Relaxed structures: amorphous SiO2/HfO2 with an oxide layer of 50% Al and 50% Tb

Each slab has the added oxide between SiO2 below and HfO2 above. Learned potentials melted, quenched and relaxed it. DFT then relaxed only its middle, for up to 12 steps.

A slab (Al4Hf24O108Si24Tb4), relaxed in r2SCAN:
164
Lattice="10.5 0 0 0 10.5 0 0 0 29" pbc="T T F"
O 0.076 7.246 5.21
O 2.615 6.814 5.386
O 7.717 6.801 5.739
O 3.907 4.44 5.791
O 5.443 2.107 5.877
O 6.523 4.466 5.928
O 1.752 9.341 5.852
O 3.986 0.092 6.036
O 5.176 6.732 6.029
Si 1.427 7.761 5.962
Si 9.23 7.217 6.139
Si 3.738 6.014 6.219
O 6.92 10.473 6.222
O 9.103 8.836 6.325
Si 5.208 3.607 6.354
Si 6.545 5.991 6.495
Si 5.449 0.635 6.556
Si 2.524 10.424 6.784
O 1.488 1.186 7.01
Si 8.323 10.082 6.993
O 9.348 0.839 7.195
O 10.342 3.313 7.224
O 9.539 5.99 7.184
O 1.266 7.563 7.579
Si 0.108 1.765 7.704
O 3.376 6.123 7.804
O 5.057 3.62 7.97
Si 10.142 4.735 8.004
O 6.45 5.825 8.146
O 5.37 0.556 8.176
O 2.964 9.984 8.303
O 7.96 9.428 8.419
O 1.083 5.178 8.615
Si 2.001 6.512 8.575
Si 5.653 4.68 9.033
Si 4.172 0.146 9.181
O 9.12 4.54 9.179
O 0.082 1.464 9.287
O 3.558 1.51 9.841
O 2.364 7.24 9.924
O 6.815 4.034 10.05
Si 8.011 9.16 9.976
O 4.546 5.132 10.125
O 4.55 9.608 10.354
Si 8.371 4.093 10.503
O 8.516 7.856 10.621
O 7.588 10.439 10.83
Si 10.339 1.75 10.878
O 8.989 2.649 10.926
Si 2.909 1.935 11.285
O 1.318 2.23 11.292
Si 2.081 7.126 11.507
Si 4.135 4.821 11.7
O 8.903 5.045 11.731
O 9.884 0.481 11.832
O 3.627 3.272 11.792
O 0.528 7.121 11.774
Si 3.905 9.64 11.857
O 2.901 5.844 12.043
O 2.656 8.575 12.098
O 3.158 0.565 12.158
Si 8.342 0.104 12.326
O 5.297 5.064 12.74
Hf 9.308 7.33 12.783
O 4.983 9.344 12.934
O 8.29 9.136 12.961
Si 9.241 4.413 13.277
O 7.571 1.051 13.361
O 10.305 3.22 13.391
O 7.461 6.629 13.607
O 7.815 3.91 13.751
Al 6.57 5.089 13.905
O 9.92 5.723 13.975
O 10.382 8.282 14.225
Tb 6.394 8.443 14.164
Tb 1.658 9.516 14.181
O 1.692 1.386 14.35
Si 7.644 0.93 15.041
Hf 0.041 2.441 15.191
O 2.433 7.805 15.176
O 9.251 0.96 15.331
O 6.88 10.072 15.5
O 4.146 2.078 15.612
O 6.007 4.79 15.584
Si 2.643 1.511 15.698
Tb 0.579 6.693 15.745
O 5.28 7.336 15.67
O 6.921 2.147 15.787
O 2.465 10.432 16.135
O 9.796 3.903 16.26
O 2.467 5.536 16.251
Al 3.623 6.959 16.257
O 1.724 2.619 16.495
Hf 5.484 3.104 16.668
Al 6.221 6.104 16.799
O 7.206 7.473 17.394
Tb 5.908 9.299 17.544
O 4.609 5.821 17.645
O 3.641 8.124 17.641
O 0.473 8.384 17.63
O 0.383 5.763 17.832
Hf 2.299 4.425 17.919
O 7.491 5.107 17.883
O 4.105 0.157 18.044
O 0.403 0.292 18.014
O 7.932 10.251 18.038
Hf 2.26 9.645 18.134
O 3.804 3.136 18.203
Hf 9.351 4.344 18.158
O 6.13 2.259 18.416
Al 9.569 9.555 18.408
O 0.83 3.436 18.863
O 9.001 2.579 19.038
Hf 7.581 1.193 19.384
Hf 4.283 1.535 19.379
Hf 7.449 6.763 19.36
Hf 4.174 6.935 19.402
Hf 0.498 7.077 19.379
O 5.812 8.121 19.441
O 9.203 8.09 19.404
Hf 0.407 1.625 19.48
O 2.437 5.589 19.644
O 2.179 8.256 19.664
O 2.309 0.681 19.778
O 9.296 5.571 19.882
O 9.402 0.226 19.988
O 5.832 0.339 19.989
O 5.789 5.649 19.985
O 0.576 6.774 21.545
O 4.059 6.774 21.547
O 7.569 6.768 21.543
O 0.573 1.526 21.564
O 4.063 1.526 21.564
O 7.569 1.522 21.562
O 7.571 4.239 21.748
O 0.574 9.498 21.747
O 4.069 9.499 21.747
O 7.571 9.494 21.741
O 0.571 4.244 21.757
O 4.071 4.245 21.757
Hf 2.321 0.117 22.045
Hf 5.821 0.112 22.039
Hf 9.322 0.111 22.04
Hf 2.321 5.362 22.036
Hf 5.821 5.356 22.031
Hf 9.321 5.355 22.031
Hf 7.571 2.773 23.148
Hf 0.573 8.022 23.132
Hf 4.069 8.023 23.133
Hf 7.571 8.02 23.127
Hf 0.571 2.775 23.151
Hf 4.071 2.775 23.151
O 2.32 1.479 23.527
O 5.821 1.476 23.517
O 9.321 1.474 23.519
O 2.319 6.729 23.51
O 5.819 6.727 23.497
O 9.322 6.724 23.499
O 2.321 3.924 23.57
O 5.824 3.921 23.57
O 9.317 3.92 23.569
O 2.321 9.172 23.564
O 5.823 9.167 23.559
O 9.32 9.165 23.557

A slab (Al4Hf24O108Si24Tb4), relaxed in r2SCAN:
164
Lattice="10.5 0 0 0 10.5 0 0 0 29" pbc="T T F"
O 3.533 9.895 5.304
O 1.272 0.677 5.393
O 3.287 2.171 5.36
O 9.991 2.781 5.747
O 3.229 7.18 5.654
Si 2.821 0.724 5.907
O 2.45 4.68 5.871
O 5.011 3.895 6.048
O 9.232 0.253 6.096
Si 0.002 1.269 6.154
O 7.404 2.807 6.204
Si 3.462 3.5 6.267
Si 3.416 8.642 6.335
Si 2.376 6.126 6.565
Si 8.826 3.444 6.675
O 0.836 6.633 6.727
O 8.62 5.064 6.774
Si 6.089 3.212 7.051
O 1.993 8.897 7.131
O 7.237 9.408 7.222
O 4.726 8.61 7.268
Si 8.752 9.887 7.396
O 3.221 0.674 7.514
O 6.768 6.92 7.468
O 9.786 8.64 7.568
O 0.48 1.343 7.714
Si 0.744 7.982 7.658
O 5.498 1.942 7.874
O 3.233 3.182 7.866
Si 7.53 5.58 7.89
Si 6.188 8.374 7.886
O 6.457 4.384 8.103
O 3.021 6.167 8.08
O 9.069 2.975 8.217
Si 3.953 1.817 8.415
O 8.807 0.345 8.715
Si 9.789 1.639 8.774
O 1.185 7.605 9.212
O 8.211 6.013 9.287
Si 2.445 6.585 9.528
O 5.984 8.404 9.492
O 3.881 1.655 9.996
O 10.365 1.753 10.24
O 1.846 5.284 10.289
O 3.675 7.226 10.372
Si 4.848 8.331 10.654
Si 8.695 6.237 10.805
O 4.091 9.733 10.81
O 9.735 4.993 10.988
Si 4.631 0.746 11.135
O 6.224 0.788 11.055
O 9.384 7.629 11.173
Si 0.764 4.842 11.405
Si 10.462 2.03 11.831
O 7.43 6.005 11.845
O 0.971 3.325 11.949
O 5.686 8.013 12.027
Tb 0.001 8.986 12.384
O 0.738 0.733 12.48
O 9.017 2.257 12.468
O 4.174 1.187 12.624
O 1.029 5.845 12.67
Tb 7.336 0.996 12.823
Si 6.456 6.83 12.814
O 2.337 8.972 13.181
O 8.819 10.009 13.277
O 5.256 5.874 13.354
O 3.08 4.439 13.686
Tb 2.515 0.641 13.839
Si 1.716 5.321 14.032
O 7.208 7.266 14.194
Si 4.545 4.828 14.268
O 5.443 3.475 14.582
Si 2.005 8.294 14.618
O 2.199 6.689 14.746
O 0.45 8.799 14.726
O 0.754 4.447 14.935
O 6.657 1.114 15.105
Tb 9.706 0.096 15.203
O 1.048 1.543 15.357
O 9.044 2.312 15.432
O 5.747 9.054 15.39
Si 7.018 8.099 15.564
O 3.942 1.367 15.73
Al 0.168 3.014 15.681
O 2.939 8.962 15.76
Al 5.365 0.172 15.854
Hf 7.227 2.964 15.857
O 7.862 4.822 15.948
O 4.161 4.995 15.885
O 8.401 8.902 15.891
Al 4.258 3.121 15.982
O 6.999 7.355 17.097
O 2.896 3.312 17.249
O 5.495 2.902 17.265
O 10.396 3.736 17.362
O 4.697 10.321 17.544
O 1.972 6.87 17.55
O 9.751 0.016 17.697
Hf 8.733 5.07 17.663
O 9.642 6.9 17.743
O 4.479 6.977 17.653
O 2.078 10.381 17.711
O 7.341 0.032 17.795
Hf 3.279 5.334 17.792
Hf 3.151 8.591 17.768
Hf 3.287 1.424 17.912
O 7.934 2.947 17.86
Hf 8.508 8.713 17.93
Al 8.431 1.313 18.485
O 7.092 5.188 18.918
Hf 5.898 6.897 19.021
Hf 0.634 6.871 19.134
Hf 6.169 3.29 19.163
Hf 0.672 3.43 19.201
Hf 5.916 10.318 19.213
Hf 0.669 10.393 19.16
O 1.788 1.746 19.281
O 1.839 5.061 19.264
O 1.76 8.587 19.341
O 4.59 5.019 19.408
O 7.069 8.539 19.387
O 4.533 1.619 19.524
O 9.773 1.672 19.613
O 9.784 5.035 19.613
O 4.507 8.675 19.561
O 9.792 8.682 19.599
O 7.071 1.551 19.705
O 5.664 3.369 21.247
O 5.665 6.87 21.243
O 5.663 10.371 21.247
O 0.417 3.363 21.263
O 0.416 6.865 21.264
O 0.415 10.362 21.261
O 3.139 3.369 21.445
O 3.136 6.868 21.441
O 3.136 10.366 21.442
O 8.391 3.372 21.452
O 8.393 6.873 21.452
O 8.389 10.375 21.453
Hf 4.256 1.618 21.728
Hf 9.507 1.621 21.747
Hf 4.255 5.12 21.727
Hf 9.508 5.121 21.748
Hf 4.255 8.618 21.725
Hf 9.507 8.624 21.746
Hf 1.676 3.365 22.842
Hf 6.917 3.372 22.835
Hf 1.675 6.866 22.842
Hf 6.917 6.873 22.832
Hf 1.674 10.364 22.841
Hf 6.915 10.374 22.835
O 0.384 1.615 23.216
O 5.626 1.625 23.203
O 0.38 5.114 23.221
O 5.624 5.126 23.202
O 0.38 8.622 23.219
O 5.624 8.623 23.199
O 2.826 1.615 23.26
O 8.067 1.625 23.27
O 2.822 5.12 23.26
O 8.064 5.123 23.265
O 2.824 8.613 23.26
O 8.064 8.624 23.266

A slab (Al4Hf24O108Si24Tb4), relaxed in r2SCAN:
164
Lattice="10.5 0 0 0 10.5 0 0 0 29" pbc="T T F"
O 6.418 1.572 5.437
O 4.098 6.416 5.438
O 6.151 4.342 5.463
O 1.29 6.825 5.482
O 8.534 3.008 5.61
O 9.166 7.465 5.582
O 7.341 9.453 5.744
O 0.769 2.7 6.009
Si 6.956 3.012 6.006
O 6.619 6.899 6.014
O 4.811 10.078 6.002
O 10.021 4.987 6.072
Si 5.498 5.743 6.07
Si 6.309 0.128 6.196
Si 10.364 6.546 6.212
Si 2.75 7.057 6.177
Si 7.791 7.989 6.297
Si 9.867 3.431 6.417
O 2.774 8.665 6.408
O 2.642 0.963 6.467
Si 3.431 10.082 6.83
Si 2.055 2.389 6.965
O 3.116 3.634 6.985
O 6.863 2.955 7.639
O 5.06 5.32 7.576
O 2.64 6.227 7.571
O 6.517 0.387 7.781
O 10.346 6.828 7.823
Si 3.524 4.917 7.929
O 8.091 8.083 7.904
O 9.66 3.035 7.992
O 3.594 10.123 8.437
O 1.585 2.335 8.523
Si 6.589 1.735 8.666
Si 9.029 7.041 8.743
O 8.13 5.674 8.917
Si 0.227 2.966 9.201
O 5.084 1.671 9.44
O 3.473 4.472 9.455
Si 3.957 0.404 9.8
O 7.623 1.538 9.851
O 10.431 4.443 9.894
O 9.559 7.893 10.005
O 10.233 1.873 10.291
Si 8.882 4.922 10.359
O 2.805 1.291 10.596
Tb 4.743 3.542 10.812
O 4.406 9.786 10.806
Si 8.749 1.967 10.932
O 6.247 5.126 10.851
O 8.374 3.554 11.136
O 9.005 6.043 11.566
Si 9.587 7.596 11.588
O 5.245 7.517 11.911
Si 5.668 6.011 12.025
O 8.725 0.967 12.186
Si 2.597 1.624 12.19
O 2.792 3.283 12.156
O 0.574 7.695 12.198
O 8.681 8.725 12.323
O 4.323 5.14 12.393
O 6.468 10.224 12.444
Hf 4.777 9.3 12.679
Si 8.021 10.126 12.814
O 3.803 0.88 12.941
O 1.218 1.456 13.013
Si 3.023 4.576 13.179
O 1.998 5.787 13.174
O 5.856 2.795 13.386
O 6.567 5.779 13.451
Si 1.486 7.321 13.5
O 2.719 8.47 13.662
O 6.307 8.233 14.218
O 8.034 10.243 14.448
Hf 6.926 3.883 14.478
O 3.404 3.921 14.591
Si 1.049 1.463 14.659
Si 6.045 6.755 14.734
O 0.667 7.263 14.846
O 4.675 9.887 14.912
Tb 4.564 1.709 15.004
O 8.349 2.744 14.975
O 4.489 6.434 15.046
O 10.316 0.561 15.122
Al 2.964 9.415 15.209
O 2.367 0.64 15.253
Al 6.542 9.608 15.333
O 0.96 2.918 15.355
Al 8.614 1.115 15.569
O 5.525 3.685 15.919
Al 3.954 5.005 15.939
O 6.873 6.218 15.994
O 6.537 0.796 16.081
O 2.257 8.827 16.682
O 2.347 5.086 16.763
O 6.928 8.853 16.898
Tb 0.88 7.024 16.961
Hf 1.009 3.668 17.245
O 9.196 1.221 17.26
Tb 0.696 10.414 17.328
O 4.393 1.713 17.517
O 10.138 5.132 17.499
O 9.957 8.599 17.488
O 4.688 5.364 17.589
O 1.536 1.842 17.81
Hf 6.082 7.068 17.799
O 4.776 8.725 17.799
Hf 5.997 0.02 18.019
Hf 5.794 3.429 17.977
O 7.228 4.693 18.313
O 6.866 1.928 18.608
O 2.263 7.024 18.882
O 7.617 7.096 18.982
Hf 3.099 1.709 19.109
O 2.161 3.753 19.078
Hf 8.933 5.274 19.119
Hf 8.917 8.654 19.142
O 2.224 10.334 19.088
Hf 8.739 1.509 19.16
Hf 3.338 5.364 19.169
Hf 3.349 8.72 19.16
O 7.525 10.154 19.213
O 9.677 3.364 19.527
O 4.694 0.053 19.631
O 4.656 3.506 19.609
O 4.811 6.923 19.63
O 10.038 10.455 19.59
O 10.037 6.939 19.675
O 3.548 1.703 21.27
O 8.798 1.703 21.273
O 3.548 5.205 21.27
O 8.798 5.204 21.272
O 3.549 8.703 21.27
O 8.799 8.701 21.272
O 0.826 1.7 21.472
O 6.077 1.702 21.468
O 0.826 5.2 21.471
O 6.077 5.201 21.467
O 0.827 8.701 21.469
O 6.077 8.703 21.466
Hf 10.214 3.449 21.758
Hf 4.965 3.453 21.753
Hf 10.214 6.95 21.758
Hf 4.964 6.952 21.752
Hf 10.216 10.448 21.757
Hf 4.966 10.453 21.754
Hf 2.302 1.7 22.857
Hf 7.551 1.701 22.858
Hf 2.302 5.199 22.857
Hf 7.551 5.201 22.858
Hf 2.303 8.699 22.856
Hf 7.55 8.701 22.857
O 3.597 3.452 23.225
O 8.847 3.453 23.231
O 3.598 6.952 23.228
O 8.847 6.952 23.232
O 3.599 10.452 23.227
O 8.848 10.45 23.23
O 1.156 3.45 23.285
O 6.406 3.453 23.281
O 1.158 6.95 23.282
O 6.406 6.952 23.279
O 1.157 10.449 23.282
O 6.406 10.453 23.279

A slab (Al4Hf24O108Si24Tb4), relaxed in r2SCAN:
164
Lattice="10.5 0 0 0 10.5 0 0 0 29" pbc="T T F"
O 2.559 4.74 5.287
O 4.433 6.752 5.301
O 5.259 4.156 5.357
O 10.474 4.151 5.624
Si 4.066 5.213 5.735
O 2.59 8.597 5.734
O 5.955 1.586 5.842
O 5.133 9.379 5.797
O 7.864 3.404 6.035
O 10.284 9.016 6.012
Si 4.122 8.143 6.14
Si 6.244 3.152 6.221
Si 1.242 4.993 6.239
O 0.971 6.608 6.27
O 7.634 10.082 6.298
Si 1.165 8.214 6.441
Si 6.064 0.06 6.455
Si 9.262 3.897 6.699
Si 8.955 9.348 6.937
O 3.843 5.244 7.334
O 9.126 5.378 7.341
O 8.441 7.936 7.511
O 4.256 7.725 7.738
O 5.896 3.523 7.767
O 1.379 4.453 7.79
O 9.848 2.943 7.913
O 5.434 0.229 7.955
O 1.408 8.662 7.974
O 6.817 6.023 8.115
Si 8.358 6.497 8.191
O 9.446 10.3 8.151
Si 3.867 6.323 8.528
Si 6.134 4.733 8.828
Si 0.545 3.571 8.888
O 2.568 6.802 9.431
Si 1.707 8.124 9.411
Si 5.936 0.181 9.524
O 7.395 0.939 9.457
O 4.844 5.509 9.523
Si 8.912 0.342 9.568
O 1.799 2.86 9.673
O 8.767 6.668 9.728
O 7.082 4.112 9.956
O 9.917 1.402 10.193
O 10.121 4.018 10.165
O 6.334 9.244 10.236
O 4.747 0.775 10.434
O 1.157 8.979 10.55
O 8.915 9.515 10.526
Si 9.916 2.703 11.174
Si 2.077 3.266 11.283
Si 8.768 6.651 11.351
Si 7.521 9.329 11.392
O 2.096 4.818 11.549
Si 7.37 3.99 11.566
O 10.302 6.963 11.709
O 3.388 2.469 11.846
Si 4.048 0.964 11.913
O 8.48 2.819 11.864
O 0.767 2.552 12.05
O 8.18 5.335 11.993
O 7.786 7.832 12.059
Al 0.3 8.598 12.065
O 2.837 10.417 12.224
O 7.364 0.061 12.347
O 6.062 3.78 12.369
O 1.667 8.333 13.132
O 4.99 0.922 13.188
O 9.723 9.346 13.199
Tb 1.342 5.872 13.349
Si 2.381 9.705 13.633
Al 7.476 0.625 14.029
Tb 4.957 3.048 14.03
O 0.192 4.276 14.144
O 2.88 4.212 14.205
O 1.19 0.19 14.325
O 9.786 6.676 14.37
O 9.166 0.982 14.492
Hf 8.292 8.034 14.565
Si 10.121 10.202 14.575
O 3.546 9.384 14.659
O 6.89 9.616 14.793
O 6.511 1.685 15.06
Tb 1.504 2.631 15.187
O 2.865 6.613 15.156
O 4.981 4.965 15.334
O 7.291 6.718 15.431
O 3.702 1.782 15.509
Si 3.374 5.103 15.501
Hf 5.039 0.125 15.591
Hf 9.41 5 15.57
O 9.665 9.103 15.714
O 7.604 4.215 15.931
Al 3.076 8.1 16.234
Al 6.376 5.481 16.263
O 10.401 3.413 16.406
O 1.707 9.115 16.596
O 4.686 8.775 16.718
O 2.775 4.266 16.757
O 9.695 6.257 17.208
Tb 7.277 2.241 17.316
O 5.298 1.001 17.359
O 1.842 1.687 17.516
O 9.146 1.004 17.589
O 5.667 6.407 17.612
O 2.256 6.928 17.618
Hf 0.459 7.95 17.604
Hf 3.86 2.504 17.818
O 5.672 3.693 17.779
Hf 10.437 2.53 18.214
O 8.684 3.665 18.484
Hf 5.249 8.363 18.613
O 7.116 9.128 18.768
O 0.145 9.396 18.87
O 0.648 4.246 19.049
Hf 2.089 0.108 19.105
Hf 9.26 5.419 19.129
Hf 2.215 5.495 19.079
O 3.573 9.303 19.077
O 3.687 4.132 19.206
Hf 5.519 5.153 19.189
Hf 8.666 10.351 19.191
O 3.556 1.488 19.491
O 0.411 6.737 19.526
O 7.514 1.379 19.589
O 7.406 6.145 19.568
O 4.13 6.677 19.598
O 0.406 1.3 19.703
O 2.148 0.14 21.243
O 5.646 0.141 21.243
O 9.149 0.141 21.244
O 2.146 5.391 21.242
O 5.648 5.392 21.242
O 9.149 5.391 21.241
O 2.148 2.666 21.435
O 5.648 2.667 21.438
O 9.145 2.667 21.435
O 2.147 7.918 21.433
O 5.647 7.918 21.437
O 9.147 7.917 21.435
Hf 0.396 1.552 21.725
Hf 3.897 1.551 21.726
Hf 7.396 1.552 21.726
Hf 0.396 6.802 21.724
Hf 3.897 6.803 21.724
Hf 7.397 6.803 21.724
Hf 2.148 4.138 22.825
Hf 5.648 4.138 22.825
Hf 9.147 4.138 22.825
Hf 2.147 9.387 22.826
Hf 5.648 9.388 22.827
Hf 9.148 9.387 22.827
O 0.398 0.182 23.2
O 3.897 0.181 23.201
O 7.397 0.18 23.2
O 0.396 2.991 23.248
O 0.396 5.432 23.198
O 3.896 5.432 23.198
O 7.399 5.431 23.198
O 0.398 8.24 23.249
O 3.896 8.24 23.25
O 3.897 2.991 23.251
O 7.397 2.99 23.253
O 7.398 8.239 23.252

A slab (Al4Hf24O108Si24Tb4), relaxed in r2SCAN:
164
Lattice="10.5 0 0 0 10.5 0 0 0 29" pbc="T T F"
O 8.712 0.802 5.484
O 0.924 1.578 5.599
O 3.072 6.178 5.64
O 3.571 0.845 5.651
O 9.361 3.34 5.726
O 2.744 3.464 5.74
O 8.337 8.736 5.926
O 6.132 10.405 5.882
O 0.664 5.128 6.047
Si 9.87 1.815 6.064
O 8.807 6.131 6.136
O 4.128 8.732 6.11
Si 2.43 1.911 6.168
Si 7.721 10.218 6.228
Si 2.249 4.91 6.288
Si 4.583 10.281 6.409
Si 9.651 4.77 6.47
Si 3.612 7.319 6.696
Si 8.448 7.494 6.966
O 4.711 6.505 7.574
O 9.931 1.533 7.667
O 7.008 7.413 7.66
O 2.352 7.602 7.706
O 2.51 1.845 7.795
O 7.852 10.403 7.84
O 2.392 4.998 7.913
O 4.439 0.126 8.012
O 9.295 4.494 8.042
O 9.434 7.773 8.244
O 7.606 2.42 8.336
O 6.715 4.896 8.424
Si 6.062 6.389 8.435
Si 8.604 1.15 8.521
Si 2.115 6.365 8.745
Si 3.667 1.329 8.814
Si 7.96 3.932 8.795
O 4.771 2.489 9.19
O 0.98 9.318 9.345
O 0.708 6.657 9.445
Si 10.434 8.062 9.444
O 2.532 0.919 9.906
O 8.983 0.806 10.029
O 5.754 6.83 9.96
O 2.891 5.848 10.143
O 8.551 3.963 10.318
Si 1.735 10.177 10.496
O 0.843 4.088 10.771
O 9.676 8.313 10.803
Si 4.696 2.493 10.899
O 4.71 0.825 11.018
O 3.362 3.419 11.234
Si 2.335 4.686 11.161
O 2.86 9.341 11.308
Si 9.821 3.919 11.351
O 0.632 0.274 11.543
Si 9.655 0.913 11.478
Si 5.863 7.318 11.492
O 5.395 8.864 11.644
O 7.444 7.327 11.915
Si 4.256 10.012 11.876
O 9.688 2.413 12.04
O 5.796 2.919 11.967
Al 8.568 8.661 11.989
O 8.713 10.433 12.428
O 9.628 5.006 12.497
O 5.109 6.33 12.548
O 2.18 5.388 12.646
O 4.075 0.019 13.364
O 7.106 4.857 13.56
O 9.044 8.282 13.64
Hf 8.678 6.2 13.721
Si 5.834 5.861 13.944
Tb 6.158 2.875 14.068
Si 1.862 5.995 14.085
O 0.266 6.386 14.464
O 6.631 7.139 14.524
O 2.397 7.482 14.532
Hf 8.913 10.092 14.568
O 7.471 1.077 14.685
O 5.017 4.977 15.001
O 2.172 2.2 15.236
Tb 3.2 0.271 15.261
O 2.232 4.916 15.252
Al 0.889 7.848 15.381
O 0.117 9.448 15.484
O 5.041 1.626 15.634
Al 6.253 0.151 15.703
O 8.543 6.066 15.707
O 7.579 9.267 15.677
O 4.929 9.456 15.821
Si 2.166 3.53 16.07
Al 7.483 7.51 16.075
O 0.868 3.635 17.091
O 0.843 7.545 17.129
O 3.356 3.623 17.261
Tb 4.874 5.549 17.345
O 6.204 7.392 17.293
O 6.074 3.67 17.437
Tb 9.943 5.597 17.45
O 6.24 0.369 17.498
O 8.929 0.43 17.492
O 8.719 7.704 17.529
O 3.604 0.327 17.588
O 0.917 0.44 17.58
O 8.835 3.641 17.597
O 3.582 7.455 17.558
Hf 4.99 2.04 17.808
Hf 4.883 9.029 17.808
Hf 10.202 9.234 17.851
Hf 10.133 2.078 17.975
Hf 7.428 3.852 19.033
O 1.14 5.589 18.969
Hf 2.268 7.303 19.026
Hf 7.562 0.321 19.092
Hf 2.28 0.371 19.104
Hf 2.268 3.916 19.115
O 6.363 5.605 19.101
Hf 7.467 7.296 19.113
O 1.149 9.042 19.244
O 6.391 2.046 19.337
O 6.392 9.069 19.26
O 1.112 2.221 19.356
O 3.62 5.509 19.45
O 8.866 5.664 19.448
O 3.671 2.155 19.468
O 3.644 9.145 19.539
O 8.983 9.227 19.542
O 8.925 2.016 19.579
O 2.51 0.366 21.188
O 7.762 0.36 21.187
O 2.511 3.853 21.179
O 7.765 3.872 21.179
O 2.516 7.343 21.185
O 7.768 7.371 21.177
O 5.035 0.364 21.382
O 10.289 0.362 21.393
O 5.04 3.862 21.366
O 10.288 3.865 21.381
O 5.041 7.359 21.368
O 10.295 7.365 21.377
Hf 3.919 2.114 21.669
Hf 9.176 2.115 21.671
Hf 3.92 5.609 21.663
Hf 9.175 5.617 21.664
Hf 3.927 9.108 21.666
Hf 9.175 9.112 21.676
Hf 1.26 0.36 22.776
Hf 6.507 0.364 22.767
Hf 1.259 3.861 22.768
Hf 6.504 3.867 22.759
Hf 1.259 7.357 22.77
Hf 6.509 7.362 22.759
O 2.55 2.114 23.145
O 7.795 2.121 23.133
O 2.549 5.6 23.139
O 7.796 5.621 23.13
O 2.551 9.104 23.133
O 7.799 9.113 23.142
O 0.109 2.115 23.201
O 5.357 2.12 23.192
O 0.106 5.615 23.197
O 5.354 5.613 23.188
O 0.111 9.107 23.206
O 5.36 9.11 23.191

A slab (Al4Hf24O108Si24Tb4), relaxed in r2SCAN:
164
Lattice="10.5 0 0 0 10.5 0 0 0 29" pbc="T T F"
O 4.519 5.859 5.241
O 4.384 8.617 5.343
O 6.736 7.377 5.38
O 4.951 3.143 5.576
O 8.844 5.83 5.719
O 5.227 0.574 5.778
Si 5.155 7.275 5.764
O 8.979 3.137 5.917
O 2.621 10.382 6.03
O 0.638 4.596 6.175
Si 4.517 4.554 6.232
Si 4.161 9.939 6.25
Si 8.043 7.101 6.315
O 8.569 0.456 6.424
Si 9.541 4.578 6.434
O 9.036 8.365 6.377
O 1.422 2.11 6.485
Si 5.426 1.963 6.593
Si 8.461 1.982 6.939
O 3.075 4.313 6.926
Si 1.624 3.633 7.039
Si 1.598 0.597 7.066
O 6.899 2.22 7.158
Si 9.264 9.726 7.214
O 5.689 4.797 7.339
O 0.322 10.137 7.258
O 5.017 7.252 7.391
O 7.51 6.721 7.813
O 4.508 1.939 7.947
O 4.37 9.854 7.889
O 9.303 4.631 8.068
Si 6.006 6.187 8.111
O 9.339 2.092 8.321
O 2.257 0.732 8.544
O 1.1 3.578 8.592
Si 3.866 0.668 8.73
O 8.564 9.489 8.681
Si 10.008 3.449 8.953
O 5.796 6.037 9.702
Si 8.164 9.069 10.17
O 4.245 0.727 10.261
O 6.558 9.224 10.334
O 9.962 3.552 10.553
O 8.646 7.562 10.574
O 4.233 7.891 10.783
Si 5.094 6.506 11.081
O 2.073 4.093 11.217
O 8.84 10.091 11.258
O 0.105 5.909 11.354
Si 5.458 8.812 11.451
Si 0.523 4.325 11.573
Si 9.482 6.942 11.838
Si 4.071 0.878 11.857
O 4.718 5.187 11.905
O 6.065 7.392 12.153
O 2.584 0.505 12.337
O 4.291 2.397 12.342
Al 3.439 3.975 12.257
O 5.022 10.095 12.325
O 10.203 8.225 12.538
Si 9.529 9.692 12.655
O 0.188 0.179 13.111
O 0.256 3.902 13.081
O 8.568 6.388 13.053
Si 1.727 10.287 13.471
Tb 6.902 5.088 13.614
O 2.061 8.731 13.66
O 2.828 4.712 13.821
O 8.404 9.467 13.839
O 5.247 3.918 14.526
O 8.468 3.896 14.482
Al 10.172 4.437 14.596
O 6.286 0.567 14.652
O 1.968 0.453 14.985
Si 3.838 4.514 15.041
Tb 2.016 7.1 14.996
Si 7.685 10.422 15.027
O 0.07 6.104 15.07
Tb 8.824 7.5 15.257
O 8.787 1.004 15.429
O 6.882 6.373 15.422
O 4.007 6.045 15.653
Tb 5.283 2.019 15.812
Al 8.705 2.676 15.871
O 10.327 3.476 16.115
O 0.472 8.848 16.079
O 7.466 9.199 16.111
Si 1.806 9.829 16.133
O 3.458 3.462 16.201
O 3.129 8.858 16.189
O 7.05 3.01 16.427
Al 5.534 6.324 16.513
O 1.773 10.341 17.696
O 5.472 5.04 17.768
O 5.362 7.599 17.759
O 8.901 7.618 17.811
O 1.809 5.003 17.897
O 5.337 10.19 17.891
O 8.895 2.387 18.004
O 8.751 4.902 17.975
O 5.166 2.434 18.073
O 1.805 2.491 18.1
O 8.894 10.145 18.086
Hf 0.092 3.755 18.17
O 1.85 7.774 18.182
Hf 3.653 8.957 18.227
Hf 7.139 9.105 18.174
Hf 3.443 3.72 18.276
Hf 7.122 3.702 18.327
Hf 0.034 8.935 18.293
Hf 1.805 1.136 19.549
Hf 5.293 1.054 19.537
Hf 8.883 1.077 19.537
Hf 1.809 6.296 19.502
Hf 5.372 6.344 19.538
Hf 8.81 6.318 19.457
O 3.506 10.446 19.628
O 0.064 5.217 19.689
O 3.632 5.226 19.666
O 0.184 10.418 19.738
O 7.06 10.491 19.697
O 7.039 5.216 19.815
O 7.071 7.77 19.83
O 10.48 7.722 19.942
O 3.762 7.767 19.914
O 0.062 2.484 19.97
O 3.544 2.489 20.007
O 7.073 2.47 19.958
O 1.836 1.347 21.64
O 5.328 1.345 21.642
O 8.823 1.345 21.642
O 1.832 6.604 21.616
O 5.326 6.599 21.62
O 8.824 6.6 21.616
O 1.832 3.874 21.825
O 5.328 3.872 21.836
O 8.829 3.871 21.831
O 1.835 9.131 21.814
O 5.337 9.128 21.817
O 8.832 9.129 21.814
Hf 0.081 2.759 22.123
Hf 3.58 2.756 22.128
Hf 7.077 2.758 22.129
Hf 0.083 8.014 22.094
Hf 3.584 8.011 22.095
Hf 7.083 8.011 22.098
Hf 1.835 0.09 23.218
Hf 5.335 0.09 23.221
Hf 8.833 0.089 23.219
Hf 1.832 5.352 23.204
Hf 5.328 5.352 23.212
Hf 8.83 5.352 23.206
O 0.082 1.385 23.593
O 3.582 1.384 23.602
O 7.077 1.386 23.603
O 0.082 4.204 23.64
O 3.577 4.202 23.648
O 7.08 4.204 23.646
O 0.079 6.644 23.566
O 3.577 6.644 23.573
O 7.077 6.644 23.574
O 0.084 9.441 23.632
O 3.586 9.44 23.632
O 7.087 9.441 23.637
